Relaxed crystal structures

NiU3O10 (P-1), relaxed in r2SCAN+U:
{"group": "P-1", "cell": {"a": 5.497, "b": 5.553, "c": 7.569, "alpha": 70.78, "beta": 70.65, "gamma": 73.12}, "sites": [["Ni", "1a", 0, 0, 0], ["U", "1b", 0, 0, 0.5], ["U", "2i", 0.4717, 0.5526, 0.2265], ["O", "2i", 0.0879, 0.9197, 0.2524], ["O", "2i", 0.2268, 0.3332, 0.3513], ["O", "2i", 0.2869, 0.2356, 0.8712], ["O", "2i", 0.3087, 0.6899, 0.9629], ["O", "2i", 0.3211, 0.7155, 0.531]]}

Ni4UO8 (C2/m), relaxed in r2SCAN+U:
{"group": "C2/m", "cell": {"a": 10.688, "b": 5.997, "c": 5.702, "beta": 124.47}, "sites": [["U", "2a", 0, 0, 0], ["Ni", "4e", 0.25, 0.25, 0], ["Ni", "4i", 0.3782, 0, 0.6432], ["O", "8j", 0.012, 0.2483, 0.7705], ["O", "4i", 0.2508, 0, 0.2424], ["O", "4i", 0.2622, 0, 0.7737]]}

Ni8O9 (P-1), relaxed in r2SCAN+U:
{"group": "P-1", "cell": {"a": 5.099, "b": 5.07, "c": 6.528, "alpha": 75.38, "beta": 83.1, "gamma": 80.52}, "sites": [["Ni", "2i", 0.2208, 0.1096, 0.5647], ["Ni", "2i", 0.1065, 0.5587, 0.7865], ["Ni", "2i", 0.3235, 0.6697, 0.3295], ["Ni", "2i", 0.4474, 0.2144, 0.1079], ["O", "2i", 0.1188, 0.0585, 0.2996], ["O", "2i", 0.2385, 0.5815, 0.0596], ["O", "2i", 0.3566, 0.172, 0.8224], ["O", "2i", 0.4441, 0.7264, 0.6128], ["O", "1g", 0, 0.5, 0.5]]}

Ni6O7 (C2/m), relaxed in r2SCAN+U:
{"group": "C2/m", "cell": {"a": 12.89, "b": 2.878, "c": 7.201, "beta": 111.34}, "sites": [["Ni", "4i", 0.1441, 0, 0.439], ["Ni", "4i", 0.7058, 0, 0.1334], ["Ni", "4i", 0.434, 0, 0.2733], ["O", "4i", 0.5888, 0, 0.2568], ["O", "4i", 0.1518, 0, 0.9246], ["O", "4i", 0.7077, 0, 0.6331], ["O", "2c", 0, 0, 0.5]]}

Ni7O8 (C2/m), relaxed in r2SCAN+U:
{"group": "C2/m", "cell": {"a": 9.798, "b": 2.881, "c": 10.24, "beta": 100.04}, "sites": [["Ni", "4i", 0.2641, 0, 0.8798], ["Ni", "4i", 0.5066, 0, 0.759], ["Ni", "4i", 0.7485, 0, 0.6248], ["Ni", "2c", 0, 0, 0.5], ["O", "4i", 0.6524, 0, 0.9234], ["O", "4i", 0.8673, 0, 0.8104], ["O", "4i", 0.1209, 0, 0.6866], ["O", "4i", 0.3755, 0, 0.5667]]}

Ni7O8 (C2/m), relaxed in PBE+U:
{"group": "C2/m", "cell": {"a": 9.963, "b": 2.967, "c": 10.435, "beta": 101.07}, "sites": [["Ni", "4i", 0.2699, 0, 0.8803], ["Ni", "4i", 0.5093, 0, 0.7583], ["Ni", "4i", 0.7519, 0, 0.6251], ["Ni", "2c", 0, 0, 0.5], ["O", "4i", 0.6541, 0, 0.9209], ["O", "4i", 0.8762, 0, 0.8059], ["O", "4i", 0.1247, 0, 0.6843], ["O", "4i", 0.3759, 0, 0.5653]]}

Ni7O8 (C2/m), relaxed in r2SCAN+U:
{"group": "C2/m", "cell": {"a": 12.738, "b": 2.913, "c": 9.834, "beta": 128.71}, "sites": [["Ni", "4i", 0.8749, 0, 0.6189], ["Ni", "4i", 0.6207, 0, 0.8768], ["Ni", "4i", 0.2666, 0, 0.7691], ["Ni", "2d", 0, 0.5, 0.5], ["O", "4i", 0.4289, 0, 0.7798], ["O", "4i", 0.1969, 0, 0.0637], ["O", "4i", 0.3146, 0, 0.4433], ["O", "4i", 0.0671, 0, 0.6887]]}

Ni2O3 (C2/m), relaxed in r2SCAN+U:
{"group": "C2/m", "cell": {"a": 10.425, "b": 2.922, "c": 6.379, "beta": 105.47}, "sites": [["Ni", "4i", 0.1335, 0, 0.8327], ["Ni", "4i", 0.3375, 0, 0.6705], ["O", "4i", 0.2087, 0, 0.1496], ["O", "4i", 0.4865, 0, 0.1863], ["O", "4i", 0.847, 0, 0.4751]]}

Ni7O8 (P4/mmm), relaxed in PBE+U:
{"group": "P4/mmm", "cell": {"a": 5.966, "c": 4.205}, "sites": [["Ni", "1a", 0, 0, 0], ["Ni", "2f", 0, 0.5, 0], ["Ni", "4k", 0.2573, 0.2573, 0.5], ["O", "1b", 0, 0, 0.5], ["O", "1d", 0.5, 0.5, 0.5], ["O", "2e", 0, 0.5, 0.5], ["O", "4j", 0.2268, 0.2268, 0]]}
